Relaxed surfaces of HgSe (P3221)

Miller indices refer to the conventional cell with roughly a = 4.3 Å, c = 9.8 Å. A slab's termination, or an adsorbate's site, needn't be the most stable one. Unless it was free, the lattice is the bulk crystal's, which may come from another functional.

A (10-12) slab (15 Hg and 15 Se atoms), relaxed in r2SCAN+rVV10:
30
Lattice="4.2985 0 0 0 12.3021 0 0 0 26.8968" pbc="T T F"
Se 0.928 2.772 6.327
Hg 3.686 4.588 7.083
Se 2.097 6.473 7.466
Hg 3.573 8.476 7.715
Se 0.995 10.275 7.874
Hg 4.136 1.303 7.972
Se 3.11 0.387 10.036
Hg 1.144 10.325 10.379
Se 4.22 4.204 10.482
Hg 1.476 6.179 10.527
Hg 1.559 2.302 10.56
Se 3.21 7.954 10.942
Se 1.093 10.517 12.899
Hg 3.646 12.287 13.325
Se 2.093 1.991 13.448
Hg 3.386 8.142 13.448
Hg 3.646 3.997 13.572
Se 1.093 5.767 13.998
Se 3.21 8.33 15.955
Hg 1.559 1.68 16.337
Hg 1.476 10.105 16.37
Se 4.22 12.08 16.415
Hg 1.144 5.959 16.517
Se 3.11 3.595 16.86
Hg 4.136 2.679 18.925
Se 0.995 6.009 19.023
Hg 3.573 7.808 19.182
Se 2.097 9.811 19.431
Hg 3.686 11.696 19.814
Se 0.928 1.21 20.57
